Relaxed structures: P63/mmc Co(0001) on R-3m PdCoO2(0001)

4 cells of Co(0001) on 3 of PdCoO2(0001), with [2-1-10] along [10-10]; the film is strained by −1.1% and −1.1% in the plane and +1.2% along its normal. The learned potential PET-MAD placed the film on the substrate, for up to three pairs of terminations. DFT then relaxed up to 6 Å on each side of the interface, with the rest of the substrate held and the rest of the film rigid, and the same atoms of each slab alone.

The interface (Co30O12Pd6), relaxed in r2SCAN+rVV10:
48
Lattice="0 4.8792 0 -4.2255 -2.4396 0 0 0 35.84" pbc="T T F"
O -2.816 -1.619 6.856
O -4.225 0.821 6.856
O -1.407 0.821 6.856
Co -1.409 -0.806 7.723
Co -2.817 1.634 7.723
Co 0 1.634 7.723
O -4.224 -2.432 8.71
O -2.816 0.007 8.71
O -1.407 2.447 8.71
Pd -4.223 -2.437 10.673
Pd -2.814 0.003 10.673
Pd -1.406 2.442 10.673
O -2.81 -0.006 12.661
O -4.218 2.434 12.661
O -1.4 2.434 12.661
Co -4.217 0.803 13.622
Co -1.397 0.808 13.621
Co -2.812 3.248 13.62
O -4.216 -0.821 14.584
O -2.807 1.616 14.576
O -1.399 4.059 14.574
Pd -2.773 1.587 16.678
Pd -1.356 4.011 16.677
Pd -4.128 -0.911 16.755
Co -2.204 0.474 18.816
Co -2.255 2.972 18.799
Co -0.07 4.222 18.798
Co -0.165 1.803 19.085
Co -2.908 1.731 20.842
Co -2.916 -0.703 20.893
Co -0.81 0.512 20.901
Co -0.825 3.003 20.92
Co -2.208 0.532 22.944
Co -0.095 1.755 22.937
Co -2.211 2.967 22.952
Co -0.085 4.196 22.957
Co -2.913 -0.693 24.933
Co -0.8 0.527 24.933
Co -2.913 1.747 24.933
Co -0.8 2.967 24.933
Co -2.208 0.527 26.958
Co -0.096 1.747 26.958
Co -2.208 2.967 26.958
Co -0.096 4.186 26.958
Co -2.913 -0.693 28.983
Co -0.8 0.527 28.983
Co -2.913 1.747 28.983
Co -0.8 2.967 28.983

The strained slab of P63/mmc Co(0001) alone (Co24), relaxed in r2SCAN+rVV10:
24
Lattice="0 4.8792 0 -4.2255 -2.4396 0 0 0 24" pbc="T T F"
Co -2.193 0.51 7.008
Co -0.081 1.73 7.008
Co -2.193 2.949 7.008
Co -0.081 4.169 7.008
Co -2.904 -0.721 8.947
Co -0.792 0.498 8.947
Co -2.904 1.718 8.947
Co -0.792 2.938 8.947
Co -2.186 0.522 11.023
Co -0.073 1.742 11.023
Co -2.186 2.962 11.023
Co -0.073 4.182 11.023
Co -2.898 -0.711 13.013
Co -0.786 0.509 13.013
Co -2.898 1.729 13.013
Co -0.786 2.948 13.013
Co -2.194 0.509 15.038
Co -0.081 1.728 15.038
Co -2.194 2.948 15.038
Co -0.081 4.168 15.038
Co -2.898 -0.711 17.063
Co -0.786 0.509 17.063
Co -2.898 1.729 17.063
Co -0.786 2.948 17.063
